Relaxed structures: F-43m ZnS(110) on R-3m RbHoSe2(10-14)

6 cells of ZnS(110) on 3 of RbHoSe2(10-14), with [1-1-1] along [20-2-1]; the film is strained by −0.5% and −4.8% in the plane and +2.4% along its normal. The learned potential PET-MAD placed the film on the substrate, for up to three pairs of terminations. DFT then relaxed up to 6 Å on each side of the interface, with the rest of the substrate held and the rest of the film rigid, and the same atoms of each slab alone.

The interface (18 Ho, 18 Rb, 60 S, 36 Se and 60 Zn atoms), relaxed in r2SCAN+rVV10:
192
Lattice="0 9.2543 0 -12.5285 0 0 0 0 50.4" pbc="T T F"
Se -12.527 2.468 6.965
Se -8.351 2.468 6.965
Se -4.175 2.468 6.965
Rb -10.435 8.978 6.955
Rb -6.259 8.978 6.955
Rb -2.083 8.978 6.955
Se -8.353 6.285 7.415
Se -4.177 6.285 7.415
Se 0 6.285 7.415
Ho -10.442 4.283 7.452
Ho -6.266 4.283 7.452
Ho -2.09 4.283 7.452
Se -10.441 4.351 10.212
Se -6.265 4.351 10.212
Se -2.089 4.351 10.212
Rb -8.352 1.654 10.281
Rb -4.176 1.654 10.281
Rb 0.001 1.654 10.281
Ho -8.354 6.362 10.298
Ho -4.178 6.362 10.298
Ho -0.002 6.362 10.298
Se -10.442 8.289 10.507
Se -6.266 8.289 10.507
Se -2.089 8.289 10.507
Se -8.352 6.275 13.209
Se -4.176 6.275 13.209
Se 0 6.275 13.209
Rb -10.441 3.6 13.429
Rb -6.264 3.6 13.429
Rb -2.088 3.6 13.429
Ho -10.441 8.228 13.429
Ho -6.264 8.228 13.429
Ho -2.088 8.228 13.429
Se -8.352 0.926 13.649
Se -4.176 0.926 13.649
Se 0 0.926 13.649
Se -10.441 8.159 16.296
Se -6.264 8.159 16.296
Se -2.088 8.159 16.296
Ho -8.352 0.858 16.516
Ho -4.176 0.858 16.516
Ho 0 0.858 16.516
Rb -8.352 5.485 16.516
Rb -4.176 5.485 16.516
Rb 0 5.485 16.516
Se -10.441 2.811 16.736
Se -6.264 2.811 16.736
Se -2.088 2.811 16.736
Se -12.524 0.784 19.423
Se -8.368 0.789 19.38
Se -4.174 0.801 19.391
Rb -6.256 7.392 19.497
Ho -10.448 2.748 19.623
Ho -6.295 2.706 19.56
Ho -2.061 2.705 19.629
Se -4.164 4.657 19.69
Rb -2.113 7.405 19.653
Se -8.363 4.723 19.763
Rb -10.44 7.412 19.774
Se -0.012 4.732 19.906
Se -10.385 2.74 22.415
Se -6.303 2.704 22.395
Ho -4.279 4.652 22.397
Se -2.117 2.707 22.532
Ho -8.235 4.706 22.55
Se -6.202 6.624 22.64
Ho -0.009 4.564 22.735
Rb -8.334 0.064 22.818
Rb -4.205 0.101 22.825
Se -2.231 6.465 22.913
Rb -0.081 0.066 23.18
Se -10.403 6.388 23.337
Zn -2.602 6.248 25.444
S -7.258 5.078 25.567
Zn -9.349 6.124 25.618
S -11.233 2.069 25.723
S -4.96 2.139 25.673
S -0.639 5.09 25.659
S -2.742 8.509 25.715
S -8.994 8.39 25.82
Zn -6.964 2.973 26.206
Zn -0.674 2.952 26.279
Zn -4.739 0.027 26.366
Zn -10.949 9.224 26.414
S -3.896 5.27 27.44
Zn -6.138 5.856 27.483
Zn -4.047 2.975 27.637
Zn -10.296 2.901 27.678
S -10.178 5.195 27.655
Zn -12.35 5.858 27.699
S -12.329 8.182 27.825
S -6.021 8.175 27.809
Zn -8.145 8.996 27.82
Zn -1.932 9.013 27.783
S -8.168 2.048 27.856
S -1.94 2.07 27.87
S -4.983 2.118 29.639
S -7.035 5.198 29.601
Zn -9.222 5.906 29.645
Zn -3.064 5.9 29.557
S -11.261 2.096 29.664
Zn -7.132 2.909 29.733
Zn -0.872 2.897 29.74
S -0.863 5.185 29.661
S -9.186 8.219 29.718
S -2.924 8.216 29.701
Zn -11.318 9.044 29.727
Zn -5.046 9.059 29.726
S -8.14 2.079 31.619
S -1.876 2.079 31.619
Zn -10.289 2.858 31.619
Zn -4.024 2.858 31.619
S -10.228 5.164 31.619
S -3.964 5.164 31.619
Zn -12.377 5.943 31.619
Zn -6.113 5.943 31.619
S -12.316 8.249 31.619
S -6.052 8.249 31.619
Zn -8.201 9.027 31.619
Zn -1.936 9.027 31.619
S -11.272 2.079 33.564
S -5.008 2.079 33.564
Zn -7.157 2.858 33.564
Zn -0.892 2.858 33.564
S -7.096 5.164 33.564
S -0.832 5.164 33.564
Zn -9.245 5.943 33.564
Zn -2.981 5.943 33.564
S -9.184 8.249 33.564
S -2.92 8.249 33.564
Zn -11.333 9.027 33.564
Zn -5.069 9.027 33.564
S -8.14 2.079 35.509
S -1.876 2.079 35.509
Zn -10.289 2.858 35.509
Zn -4.024 2.858 35.509
S -10.228 5.164 35.509
S -3.964 5.164 35.509
Zn -12.377 5.943 35.509
Zn -6.113 5.943 35.509
S -12.316 8.249 35.509
S -6.052 8.249 35.509
Zn -8.201 9.027 35.509
Zn -1.936 9.027 35.509
S -11.272 2.079 37.454
S -5.008 2.079 37.454
Zn -7.157 2.858 37.454
Zn -0.892 2.858 37.454
S -7.096 5.164 37.454
S -0.832 5.164 37.454
Zn -9.245 5.943 37.454
Zn -2.981 5.943 37.454
S -9.184 8.249 37.454
S -2.92 8.249 37.454
Zn -11.333 9.027 37.454
Zn -5.069 9.027 37.454
S -8.123 2.092 39.421
S -1.859 2.092 39.421
Zn -10.279 2.87 39.366
Zn -4.015 2.87 39.366
S -10.211 5.177 39.421
S -3.947 5.177 39.421
Zn -12.367 5.954 39.366
Zn -6.103 5.954 39.366
S -12.3 8.261 39.421
S -6.035 8.261 39.421
Zn -8.191 9.039 39.366
Zn -1.927 9.039 39.366
S -11.273 2.071 41.302
S -5.008 2.071 41.302
S -7.096 5.156 41.302
S -0.832 5.156 41.302
S -9.185 8.241 41.302
S -2.92 8.241 41.302
Zn -7.165 2.842 41.431
Zn -0.901 2.842 41.431
Zn -9.253 5.926 41.431
Zn -2.989 5.926 41.431
Zn -11.341 9.011 41.431
Zn -5.077 9.011 41.431
Zn -7.905 0.009 42.853
Zn -1.64 0.009 42.853
Zn -9.993 3.093 42.853
Zn -3.728 3.093 42.853
Zn -12.081 6.178 42.853
Zn -5.816 6.178 42.853
S -8.058 2.153 43.437
S -1.794 2.153 43.437
S -10.146 5.238 43.437
S -3.882 5.238 43.437
S -12.234 8.323 43.437
S -5.97 8.323 43.437

The strained slab of F-43m ZnS(110) alone (60 S and 60 Zn atoms), relaxed in r2SCAN+rVV10:
120
Lattice="0 9.2543 0 -12.5285 0 0 0 0 32" pbc="T T F"
S -11.195 2.162 7.098
S -4.93 2.162 7.098
S -7.018 5.246 7.098
S -0.755 5.246 7.098
S -9.107 8.331 7.097
S -2.842 8.332 7.097
Zn -11.04 0.018 7.682
Zn -4.777 0.018 7.682
Zn -6.864 3.103 7.682
Zn -0.6 3.103 7.682
Zn -8.952 6.187 7.682
Zn -2.689 6.188 7.682
Zn -10.302 2.851 9.106
Zn -4.038 2.851 9.106
Zn -12.391 5.936 9.106
Zn -6.125 5.935 9.106
Zn -8.214 9.02 9.106
Zn -1.95 9.02 9.106
S -8.145 2.08 9.236
S -1.881 2.081 9.236
S -10.234 5.166 9.236
S -3.969 5.165 9.236
S -12.321 8.25 9.236
S -6.057 8.25 9.236
S -11.262 2.102 11.119
S -4.997 2.102 11.119
S -7.085 5.186 11.119
S -0.822 5.186 11.119
S -9.173 8.271 11.119
S -2.909 8.271 11.119
Zn -7.153 2.879 11.171
Zn -0.888 2.879 11.171
Zn -9.241 5.964 11.171
Zn -2.977 5.964 11.171
Zn -11.329 9.049 11.171
Zn -5.064 9.049 11.171
S -8.147 2.087 13.085
S -1.883 2.087 13.085
Zn -10.296 2.865 13.085
Zn -4.032 2.865 13.085
S -10.235 5.171 13.085
S -3.971 5.171 13.085
Zn -12.384 5.95 13.085
Zn -6.12 5.95 13.085
S -12.323 8.256 13.085
S -6.059 8.256 13.085
Zn -8.208 9.035 13.085
Zn -1.943 9.035 13.085
S -11.279 2.087 15.03
S -5.015 2.087 15.03
Zn -7.164 2.865 15.03
Zn -0.899 2.865 15.03
S -7.103 5.171 15.03
S -0.839 5.171 15.03
Zn -9.252 5.95 15.03
Zn -2.987 5.95 15.03
S -9.191 8.256 15.03
S -2.927 8.256 15.03
Zn -11.34 9.035 15.03
Zn -5.076 9.035 15.03
S -8.147 2.087 16.974
S -1.883 2.087 16.974
Zn -10.296 2.865 16.974
Zn -4.032 2.865 16.974
S -10.235 5.171 16.974
S -3.971 5.171 16.974
Zn -12.384 5.95 16.974
Zn -6.12 5.95 16.974
S -12.323 8.256 16.974
S -6.059 8.256 16.974
Zn -8.208 9.035 16.974
Zn -1.943 9.035 16.974
S -11.279 2.087 18.919
S -5.015 2.087 18.919
Zn -7.164 2.865 18.919
Zn -0.899 2.865 18.919
S -7.103 5.171 18.919
S -0.839 5.171 18.919
Zn -9.252 5.95 18.919
Zn -2.987 5.95 18.919
S -9.191 8.256 18.919
S -2.927 8.256 18.919
Zn -11.34 9.035 18.919
Zn -5.076 9.035 18.919
Zn -10.286 2.877 20.831
Zn -4.022 2.877 20.831
Zn -12.374 5.962 20.831
Zn -6.11 5.962 20.831
Zn -8.198 9.047 20.831
Zn -1.934 9.047 20.831
S -8.13 2.099 20.886
S -1.866 2.099 20.886
S -10.219 5.184 20.886
S -3.954 5.184 20.886
S -12.307 8.269 20.886
S -6.042 8.269 20.886
S -11.28 2.079 22.768
S -5.015 2.079 22.768
S -7.104 5.163 22.768
S -0.839 5.163 22.768
S -9.192 8.248 22.768
S -2.927 8.248 22.768
Zn -7.172 2.849 22.896
Zn -0.908 2.849 22.896
Zn -9.26 5.934 22.896
Zn -2.996 5.934 22.896
Zn -11.348 9.019 22.896
Zn -5.084 9.019 22.896
Zn -7.912 0.016 24.319
Zn -1.647 0.016 24.319
Zn -10 3.101 24.319
Zn -3.735 3.101 24.319
Zn -12.088 6.186 24.319
Zn -5.823 6.186 24.319
S -8.065 2.16 24.903
S -1.8 2.16 24.903
S -10.153 5.245 24.903
S -3.889 5.245 24.903
S -12.241 8.33 24.903
S -5.977 8.33 24.903
